Relaxed structures: R-3m NaInS2(10-14) on P-4m2 HgCdTe2(100) [zincblende (110)]

3 cells of NaInS2(10-14) on 3 of HgCdTe2(100), with [20-2-1] along [011]; the film is strained by +1.4% and −1.0% in the plane and +0.1% along its normal. The learned potential PET-MAD placed the film on the substrate, for up to three pairs of terminations. DFT then relaxed up to 6 Å on each side of the interface, with the rest of the substrate held and the rest of the film rigid, and the same atoms of each slab alone.

The interface (15 Cd, 15 Hg, 21 In, 21 Na, 42 S and 30 Te atoms), relaxed in r2SCAN+rVV10:
144
Lattice="4.6089 6.5552 0 -9.2178 6.5552 0 0 0 56" pbc="T T F"
Te -2.307 4.779 7.604
Te 2.302 4.779 7.604
Te -2.307 11.334 7.604
Hg -4.61 6.106 8.403
Hg -0.001 6.106 8.403
Hg -4.61 12.661 8.403
Cd -2.302 3.359 10.044
Cd 2.307 3.359 10.044
Cd -2.302 9.914 10.044
Te 0.002 1.704 10.146
Te -4.607 8.259 10.146
Te 0.002 8.259 10.146
Hg 0 0 12.426
Te -2.304 4.909 12.426
Te 2.304 4.909 12.426
Hg -4.609 6.555 12.426
Hg 0 6.555 12.426
Te -2.304 11.464 12.426
Te 0 1.646 14.731
Cd -2.304 3.278 14.731
Cd 2.304 3.278 14.731
Te -4.609 8.201 14.731
Te 0 8.201 14.731
Cd -2.304 9.833 14.731
Hg 0 0 17.035
Te -2.304 4.909 17.035
Te 2.304 4.909 17.035
Hg -4.609 6.555 17.035
Hg 0 6.555 17.035
Te -2.304 11.464 17.035
Te 0 1.646 19.34
Cd -2.304 3.278 19.34
Cd 2.304 3.278 19.34
Te -4.609 8.201 19.34
Te 0 8.201 19.34
Cd -2.304 9.833 19.34
Hg 0 0 21.644
Te -2.304 4.909 21.644
Te 2.304 4.909 21.644
Hg -4.609 6.555 21.644
Hg 0 6.555 21.644
Te -2.304 11.464 21.644
Te 0 1.646 23.949
Cd -2.304 3.278 23.949
Cd 2.304 3.278 23.949
Te -4.609 8.201 23.949
Te 0 8.201 23.949
Cd -2.304 9.833 23.949
Te -6.866 5.087 26.106
Hg 4.45 6.449 26.16
Te -2.228 4.866 26.346
Te 2.15 4.869 26.258
Hg -4.428 6.599 26.295
Hg -0.057 6.734 26.356
Cd -2.249 9.59 27.917
Cd -6.99 9.249 28.021
Te -0.071 1.282 28.594
Cd -2.136 3.178 28.636
Te -4.525 8.194 28.615
Te 0.013 8.22 28.701
S -1.256 3.857 31.139
Na -1.347 6.845 31.415
S -4.156 6.018 31.61
Na 1.775 4.637 31.694
S -7.193 8.347 31.684
Na -4.399 8.957 31.71
In -0.504 1.359 31.78
S -1.615 9.723 31.84
S -4.591 11.89 31.816
S 1.507 7.492 31.893
In -3.674 3.55 31.968
In -6.637 5.841 31.988
S -0.558 1.352 34.415
Na -3.91 6.373 34.443
S -3.621 3.499 34.498
Na -0.859 4.196 34.455
S -6.709 5.682 34.522
S -1.141 7.04 34.547
In 1.46 7.44 34.492
Na -7.005 8.562 34.483
In -1.651 9.613 34.484
In -4.703 11.832 34.467
S 1.925 4.854 34.56
S -4.23 9.234 34.574
S 1.43 7.441 37.138
S -1.643 9.626 37.138
S -4.715 11.811 37.138
Na -0.39 1.561 37.23
Na -3.463 3.746 37.23
In 1.915 4.837 37.229
Na -6.536 5.931 37.23
In -1.158 7.022 37.229
In -4.23 9.207 37.229
S -0.676 4.42 37.321
S -3.748 6.605 37.321
S -6.821 8.79 37.321
S 1.896 4.826 39.881
S -1.176 7.011 39.881
S -4.249 9.196 39.881
In -0.692 4.408 39.972
In -3.764 6.593 39.972
Na 1.612 7.687 39.973
In -6.837 8.778 39.972
Na -1.461 9.872 39.973
Na -4.533 12.057 39.973
S -0.209 1.805 40.064
S -3.282 3.99 40.064
S -6.355 6.175 40.064
S -0.71 4.397 42.624
S -3.783 6.582 42.624
S -6.855 8.767 42.624
In -0.226 1.793 42.715
In -3.298 3.978 42.715
Na 2.078 5.072 42.716
In -6.371 6.163 42.715
Na -0.994 7.257 42.716
Na -4.067 9.442 42.716
S 1.793 7.931 42.807
S -1.28 10.116 42.807
S -4.352 12.301 42.807
S -0.245 1.761 45.389
S -3.317 3.946 45.389
S 2.245 5.31 45.441
S -6.39 6.131 45.389
S -0.827 7.495 45.441
S -3.9 9.68 45.441
Na -0.542 4.618 45.508
Na -3.614 6.803 45.508
In 1.781 7.925 45.473
Na -6.687 8.988 45.508
In -1.291 10.11 45.473
In -4.364 12.295 45.473
In 2.159 5.182 47.979
In -0.913 7.368 47.979
In -3.986 9.553 47.979
S 1.696 7.807 48.128
S -1.376 9.992 48.128
S -4.449 12.177 48.128
Na -0.076 2.003 48.254
Na -3.149 4.188 48.254
Na -6.222 6.374 48.254
S -0.34 4.91 48.404
S -3.413 7.095 48.404
S -6.486 9.28 48.404

The strained slab of R-3m NaInS2(10-14) alone (21 In, 21 Na and 42 S atoms), relaxed in r2SCAN+rVV10:
84
Lattice="4.6089 6.5552 0 -9.2178 6.5552 0 0 0 30.24" pbc="T T F"
S -1.047 3.892 6.687
S -4.12 6.077 6.687
S -7.192 8.262 6.687
Na 1.761 4.615 6.84
Na -1.312 6.8 6.84
Na -4.384 8.985 6.84
S 1.519 7.553 6.97
S -1.554 9.738 6.97
S -4.626 11.923 6.97
In -0.476 1.436 7.115
In -3.548 3.621 7.115
In -6.621 5.806 7.115
Na -0.848 4.183 9.584
Na -3.921 6.368 9.584
In 1.437 7.434 9.621
Na -6.993 8.553 9.584
In -1.636 9.619 9.621
In -4.708 11.805 9.621
S -0.563 1.307 9.653
S -3.635 3.492 9.653
S 1.924 4.856 9.707
S -6.708 5.677 9.653
S -1.148 7.041 9.707
S -4.221 9.226 9.707
S 1.423 7.425 12.286
S -1.65 9.61 12.286
S -4.722 11.795 12.286
Na -0.397 1.546 12.378
Na -3.47 3.731 12.378
In 1.908 4.822 12.377
Na -6.543 5.916 12.378
In -1.165 7.007 12.377
In -4.237 9.192 12.377
S -0.683 4.404 12.469
S -3.755 6.589 12.469
S -6.828 8.774 12.469
S 1.889 4.811 15.029
S -1.183 6.996 15.029
S -4.256 9.181 15.029
In -0.699 4.392 15.12
In -3.771 6.577 15.12
Na 1.605 7.671 15.121
In -6.844 8.762 15.12
Na -1.468 9.856 15.121
Na -4.54 12.041 15.121
S -0.217 1.79 15.213
S -3.289 3.975 15.213
S -6.362 6.16 15.213
S -0.717 4.381 17.772
S -3.79 6.566 17.772
S -6.862 8.751 17.772
In -0.233 1.777 17.863
In -3.305 3.962 17.863
Na 2.071 5.056 17.864
In -6.378 6.147 17.863
Na -1.001 7.242 17.864
Na -4.074 9.427 17.864
S 1.786 7.915 17.956
S -1.287 10.1 17.956
S -4.359 12.285 17.956
S -0.252 1.745 20.537
S -3.324 3.93 20.537
S -6.397 6.115 20.537
S 2.238 5.295 20.589
S -0.834 7.48 20.589
In 1.774 7.909 20.621
S -3.907 9.665 20.589
In -1.298 10.094 20.621
In -4.371 12.279 20.621
Na -0.549 4.603 20.657
Na -3.621 6.788 20.657
Na -6.694 8.973 20.657
In 2.152 5.167 23.127
In -0.92 7.352 23.127
In -3.993 9.537 23.127
S 1.689 7.791 23.276
S -1.383 9.976 23.276
S -4.456 12.161 23.276
Na -0.083 1.988 23.402
Na -3.156 4.173 23.402
Na -6.229 6.358 23.402
S -0.348 4.895 23.553
S -3.42 7.08 23.553
S -6.493 9.265 23.553

The interface (15 Cd, 15 Hg, 21 In, 21 Na, 42 S and 30 Te atoms), relaxed in r2SCAN+rVV10:
144
Lattice="4.6089 6.5552 0 -9.2178 6.5552 0 0 0 56" pbc="T T F"
Te 0.003 1.511 7.499
Te -4.606 8.066 7.499
Te 0.003 8.066 7.499
Cd -2.301 2.846 8.32
Cd -6.91 9.401 8.32
Cd -2.301 9.401 8.32
Hg 0.003 0.12 9.923
Hg -4.606 6.675 9.923
Hg 0.003 6.675 9.923
Te -6.912 4.975 10.091
Te -2.304 4.975 10.091
Te 2.305 4.975 10.091
Te 0 1.646 12.345
Cd -2.304 3.278 12.345
Cd 2.304 3.278 12.345
Te -4.609 8.201 12.345
Te 0 8.201 12.345
Cd -2.304 9.833 12.345
Hg 0 0 14.649
Te -2.304 4.909 14.649
Te 2.304 4.909 14.649
Hg -4.609 6.555 14.649
Hg 0 6.555 14.649
Te -2.304 11.464 14.649
Te 0 1.646 16.954
Cd -2.304 3.278 16.954
Cd 2.304 3.278 16.954
Te -4.609 8.201 16.954
Te 0 8.201 16.954
Cd -2.304 9.833 16.954
Hg 0 0 19.258
Te -2.304 4.909 19.258
Te 2.304 4.909 19.258
Hg -4.609 6.555 19.258
Hg 0 6.555 19.258
Te -2.304 11.464 19.258
Te 0 1.646 21.563
Cd -2.304 3.278 21.563
Cd 2.304 3.278 21.563
Te -4.609 8.201 21.563
Te 0 8.201 21.563
Cd -2.304 9.833 21.563
Hg 0 0 23.867
Te -2.304 4.909 23.867
Te 2.304 4.909 23.867
Hg -4.609 6.555 23.867
Hg 0 6.555 23.867
Te -2.304 11.464 23.867
Te -0.058 1.672 26.145
Te -4.598 8.317 26.085
Cd 2.245 3.296 26.21
Cd -2.335 3.355 26.246
Te -0.007 8.223 26.162
Cd -2.261 9.92 26.251
Hg -4.63 6.173 27.813
Hg -4.664 12.619 27.912
Hg -0.017 6.113 27.973
Te 2.256 4.715 28.629
Te -2.374 4.809 28.635
Te -2.302 11.405 28.626
S 1.639 7.234 31.602
S -1.411 9.383 31.648
Na -3.21 3.59 31.7
S -4.481 11.623 31.701
Na -0.145 1.417 31.803
Na -6.281 5.774 31.794
S -0.385 4.33 31.927
S -3.472 6.529 31.921
S -6.515 8.702 31.901
In 2.216 4.757 32.008
In -0.858 6.935 32.068
In -3.916 9.144 32.069
Na 1.86 7.532 34.513
Na -1.203 9.714 34.532
S 0.027 1.647 34.65
S -3.045 3.834 34.643
In -0.457 4.228 34.579
S 2.146 4.657 34.577
In -3.538 6.409 34.576
S -0.924 6.839 34.603
In -6.604 8.604 34.567
S -3.995 9.029 34.605
Na -4.292 11.902 34.555
S -6.122 6.02 34.654
S -0.471 4.225 37.235
S -3.543 6.41 37.235
S -6.616 8.595 37.235
In 0.014 1.622 37.326
In -3.059 3.807 37.326
Na 2.318 4.901 37.327
In -6.131 5.992 37.326
Na -0.755 7.086 37.327
Na -3.827 9.271 37.327
S 2.032 7.759 37.418
S -1.04 9.944 37.418
S -4.113 12.13 37.418
S -0.005 1.611 39.978
S -3.077 3.796 39.978
S -6.15 5.981 39.978
Na -0.289 4.471 40.07
Na -3.361 6.656 40.07
In 2.017 7.747 40.069
Na -6.434 8.841 40.07
In -1.056 9.932 40.069
In -4.129 12.117 40.069
S 2.499 5.145 40.161
S -0.574 7.33 40.161
S -3.647 9.515 40.161
S 1.998 7.736 42.721
S -1.075 9.921 42.721
S -4.147 12.107 42.721
Na 0.177 1.857 42.813
Na -2.895 4.042 42.813
In 2.483 5.133 42.812
Na -5.968 6.227 42.813
In -0.59 7.318 42.812
In -3.663 9.503 42.812
S -0.108 4.715 42.904
S -3.18 6.9 42.904
S -6.253 9.085 42.904
S 0.345 2.095 45.538
S -2.728 4.28 45.538
S 2.464 5.101 45.486
S -5.801 6.465 45.538
S -0.609 7.286 45.486
S -3.682 9.471 45.486
In -0.119 4.709 45.57
In -3.192 6.894 45.57
Na 2.166 7.958 45.605
In -6.264 9.079 45.57
Na -0.906 10.143 45.605
Na -3.979 12.328 45.605
In 0.259 1.967 48.076
In -2.814 4.152 48.076
In -5.886 6.337 48.076
S -0.205 4.591 48.225
S -3.277 6.776 48.225
S -6.35 8.961 48.225
Na 2.632 5.343 48.351
Na -0.441 7.528 48.351
Na -3.513 9.713 48.351
S -2.241 1.695 48.501
S -5.314 3.88 48.501
S -8.386 6.065 48.501
